Relaxed crystal structures

NdAsO4 (P21/c), relaxed in r2SCAN:
{"group": "P2_1/c", "cell": {"a": 6.691, "b": 7.127, "c": 8.306, "beta": 126.26}, "sites": [["Nd", "4e", 0.1849, 0.152, 0.2813], ["As", "4e", 0.3105, 0.662, 0.1974], ["O", "4e", 0.1069, 0.6573, 0.6084], ["O", "4e", 0.1732, 0.0039, 0.7465], ["O", "4e", 0.3483, 0.6066, 0.0188], ["O", "4e", 0.393, 0.2124, 0.1156]]}

LaPaO4 (I41/amd), relaxed in r2SCAN:
{"group": "I4_1/amd", "origin": 2, "cell": {"a": 5.558, "c": 10.887}, "sites": [["La", "4a", 0, 0.75, 0.125], ["Pa", "4b", 0, 0.25, 0.375], ["O", "16f", 0.274, 0, 0]]}

LaPaO4 (R-3m), relaxed in r2SCAN:
{"group": "R-3m", "cell": {"a": 3.935, "c": 18.995}, "sites": [["La", "3a", 0, 0, 0], ["Pa", "3b", 0, 0, 0.5], ["O", "6c", 0, 0, 0.1344], ["O", "6c", 0, 0, 0.3855]]}

HfZrO4 (P-1), relaxed in r2SCAN:
{"group": "P-1", "cell": {"a": 5.13, "b": 5.205, "c": 5.303, "alpha": 90.15, "beta": 99.45, "gamma": 89.86}, "sites": [["Hf", "2i", 0.2776, 0.0411, 0.2082], ["Zr", "2i", 0.7248, 0.5428, 0.2906], ["O", "2i", 0.0721, 0.3347, 0.3418], ["O", "2i", 0.931, 0.8363, 0.1567], ["O", "2i", 0.448, 0.7603, 0.479], ["O", "2i", 0.5507, 0.2552, 0.021]]}

ThHfO4 (C2/c), relaxed in r2SCAN:
{"group": "I2/a", "cell": {"a": 5.546, "b": 11.226, "c": 5.255, "beta": 96.12}, "sites": [["Th", "4e", 0.25, 0.6152, 0], ["Hf", "4e", 0.25, 0.155, 0], ["O", "8f", 0.0899, 0.4636, 0.2482], ["O", "8f", -0.01, 0.724, 0.2624]]}

YPaO4 (R-3m), relaxed in r2SCAN:
{"group": "R-3m", "cell": {"a": 3.855, "c": 18.186}, "sites": [["Y", "3a", 0, 0, 0], ["Pa", "3b", 0, 0, 0.5], ["O", "6c", 0, 0, 0.1305], ["O", "6c", 0, 0, 0.3806]]}

LaPaO4 (Pbcm), relaxed in r2SCAN:
{"group": "Pbcm", "cell": {"a": 5.594, "b": 7.976, "c": 8.194}, "sites": [["La", "4d", 0.4883, 0.2016, 0.25], ["Pa", "4a", 0, 0, 0], ["O", "4c", 0.1914, 0.25, 0], ["O", "4d", 0.8425, 0.0379, 0.25], ["O", "8e", 0.3181, 0.9109, 0.0866]]}
